Relaxed structures: Pm-3m FeCo(110) on Fm-3m Th(110)

3 cells of FeCo(110) on 2 of Th(110), with [1-11] along [001]; the film is strained by +2.5% and +2.5% in the plane and −2.8% along its normal. The learned potential PET-MAD placed the film on the substrate, for up to three pairs of terminations. DFT then relaxed up to 6 Å on each side of the interface, with the rest of the substrate held and the rest of the film rigid, and the same atoms of each slab alone.

The interface (18 Co, 18 Fe and 14 Th atoms), relaxed in r2SCAN+rVV10:
50
Lattice="0 5.0219 0 -7.102 0 0 0 0 35.84" pbc="T T F"
Th -7.08 0.018 7.058
Th -3.529 0.018 7.058
Th -5.31 2.518 8.661
Th -1.759 2.518 8.661
Th -7.093 0.001 10.386
Th -3.542 0.001 10.386
Th -5.327 2.511 12.073
Th -1.776 2.511 12.073
Th -3.562 5.02 13.806
Th -0.008 5.018 13.845
Th -5.372 2.508 15.802
Th -1.775 2.508 15.791
Th -3.597 0.001 17.273
Th -0.058 5.012 17.398
Co -2.414 1.601 19.527
Fe -0.074 2.494 19.475
Co -4.834 3.382 19.521
Fe -4.856 0.901 19.581
Fe -2.389 4.081 19.58
Co -0.071 5.005 19.796
Co -6.011 1.67 21.534
Fe -3.625 2.493 21.473
Co -1.237 3.316 21.535
Co -3.623 5.002 21.512
Fe -1.298 0.846 21.556
Fe -5.949 4.139 21.555
Fe -4.806 0.82 23.492
Co -2.452 1.665 23.504
Fe -0.072 2.493 23.507
Co -4.795 3.322 23.504
Fe -2.442 4.167 23.492
Co -0.072 5.005 23.507
Fe -1.257 0.82 25.47
Co -5.991 1.657 25.47
Fe -3.624 2.494 25.47
Co -1.257 3.33 25.47
Fe -5.991 4.168 25.47
Co -3.624 5.005 25.47
Fe -4.808 0.82 27.414
Co -2.44 1.657 27.414
Fe -0.073 2.494 27.414
Co -4.808 3.33 27.414
Fe -2.44 4.168 27.414
Co -0.073 5.005 27.414
Fe -1.257 0.82 29.358
Co -5.991 1.657 29.358
Fe -3.624 2.494 29.358
Co -1.257 3.33 29.358
Fe -5.991 4.168 29.358
Co -3.624 5.005 29.358

The slab of Fm-3m Th(110) alone (14 Th atoms), relaxed in r2SCAN+rVV10:
14
Lattice="0 5.0219 0 -7.102 0 0 0 0 24" pbc="T T F"
Th -7.08 0.018 6.952
Th -3.529 0.018 6.952
Th -5.31 2.518 8.556
Th -1.759 2.518 8.556
Th -7.093 0.001 10.281
Th -3.542 0.001 10.281
Th -5.327 2.511 11.967
Th -1.776 2.511 11.967
Th -7.098 5.021 13.72
Th -3.547 5.021 13.719
Th -5.348 2.51 15.578
Th -1.797 2.51 15.577
Th -3.575 5.021 17.197
Th -0.025 5.021 17.198

The strained slab of Pm-3m FeCo(110) alone (18 Co and 18 Fe atoms), relaxed in r2SCAN+rVV10:
36
Lattice="0 5.0219 0 -7.102 0 0 0 0 23.04" pbc="T T F"
Fe -5.654 0.766 6.608
Fe -0.919 2.439 6.608
Fe -3.287 4.114 6.608
Co -3.287 1.602 6.651
Co -5.654 3.276 6.651
Co -0.92 4.95 6.651
Fe -2.106 0.761 8.532
Fe -4.473 2.435 8.532
Fe -6.84 4.109 8.532
Co -6.841 1.598 8.557
Co -2.106 3.272 8.557
Co -4.473 4.946 8.557
Fe -5.653 0.767 10.523
Co -3.286 1.604 10.525
Fe -0.919 2.44 10.524
Co -5.653 3.278 10.525
Fe -3.286 4.114 10.523
Co -0.918 4.952 10.525
Fe -2.104 0.764 12.492
Co -6.839 1.601 12.492
Fe -4.471 2.438 12.492
Co -2.104 3.275 12.492
Fe -6.839 4.112 12.492
Co -4.471 4.949 12.492
Fe -5.655 0.764 14.436
Co -3.288 1.601 14.436
Fe -0.92 2.438 14.436
Co -5.655 3.275 14.436
Fe -3.288 4.112 14.436
Co -0.92 4.949 14.436
Fe -2.104 0.764 16.38
Co -6.839 1.601 16.38
Fe -4.471 2.438 16.38
Co -2.104 3.275 16.38
Fe -6.839 4.112 16.38
Co -4.471 4.949 16.38
